Relaxed crystal structures

BaWS4 (Pnma), relaxed in r2SCAN:
{"group": "Pnma", "cell": {"a": 10.627, "b": 6.787, "c": 9.476}, "sites": [["Ba", "4c", 0.2011, 0.25, 0.2185], ["W", "4c", 0.055, 0.25, 0.6905], ["S", "4c", 0.8844, 0.25, 0.5638], ["S", "4c", 0.2289, 0.25, 0.5655], ["S", "8d", 0.057, 0.9916, 0.8302]]}

BeWO4 (Pm-3n), relaxed in r2SCAN:
{"group": "Pm-3n", "cell": {"a": 9.438}, "sites": [["Be", "6c", 0.25, 0, 0.5], ["W", "6d", 0.25, 0.5, 0], ["O", "24k", 0, 0.3592, 0.3477]]}

Be6W5O20(O2)2 (P-4), relaxed in r2SCAN:
{"group": "P-4", "cell": {"a": 8.667, "c": 9.711}, "sites": [["W", "1b", 0, 0, 0.5], ["W", "4h", 0.2518, 0.4875, 0.2378], ["Be", "4h", 0.2238, 0.0339, 0.7548], ["Be", "1c", 0.5, 0.5, 0], ["Be", "1d", 0.5, 0.5, 0.5], ["O", "4h", 0.1787, 0.6739, 0.1961], ["O", "4h", 0.1065, 0.3455, 0.2522], ["O", "4h", 0.427, 0.6265, 0.8979], ["O", "4h", 0.5035, 0.3525, 0.6036], ["O", "4h", 0.0636, 0.9576, 0.8329], ["O", "4h", 0.1542, 0.0667, 0.6038]]}

RaWS4 (I41/acd), relaxed in r2SCAN:
{"group": "I4_1/acd", "origin": 2, "cell": {"a": 12.164, "c": 21.842}, "sites": [["Ra", "8a", 0, 0.25, 0.375], ["Ra", "8b", 0, 0.25, 0.125], ["W", "16e", 0.0314, 0, 0.25], ["S", "32g", 0.1322, 0.1494, 0.2491], ["S", "32g", 0.9264, 0.9987, 0.1682]]}

BaWS4 (I41/acd), relaxed in r2SCAN:
{"group": "I4_1/acd", "origin": 2, "cell": {"a": 11.942, "c": 21.289}, "sites": [["Ba", "8a", 0, 0.25, 0.375], ["Ba", "8b", 0, 0.25, 0.125], ["W", "16e", 0.032, 0, 0.25], ["S", "32g", 0.1339, 0.1527, 0.2486], ["S", "32g", 0.9255, 0.9979, 0.166]]}

RaWS4 (P4/nbm), relaxed in r2SCAN:
{"group": "P4/nbm", "origin": 2, "cell": {"a": 8.218, "c": 5.954}, "sites": [["Ra", "2a", 0.25, 0.25, 0], ["W", "2c", 0.75, 0.25, 0], ["S", "8m", 0.5987, 0.4013, 0.2203]]}

BaWS4 (P21/c), relaxed in r2SCAN:
{"group": "P2_1/c", "cell": {"a": 6.784, "b": 9.333, "c": 10.804, "beta": 86.17}, "sites": [["Ba", "4e", 0.3462, 0.2032, 0.1959], ["W", "4e", 0.2084, 0.6908, 0.0633], ["S", "4e", 0.3018, 0.5703, 0.8972], ["S", "4e", 0.202, 0.5566, 0.2303], ["S", "4e", 0.9176, 0.7872, 0.0454], ["S", "4e", 0.4264, 0.863, 0.0837]]}

BaWS4 (Pnna), relaxed in r2SCAN:
{"group": "Pnna", "cell": {"a": 7.168, "b": 10.087, "c": 9.801}, "sites": [["Ba", "4d", 0.6736, 0.25, 0.25], ["W", "4c", 0.25, 0, 0.185], ["S", "8e", 0.3126, 0.1744, 0.0608], ["S", "8e", 0.0059, 0.036, 0.3163]]}
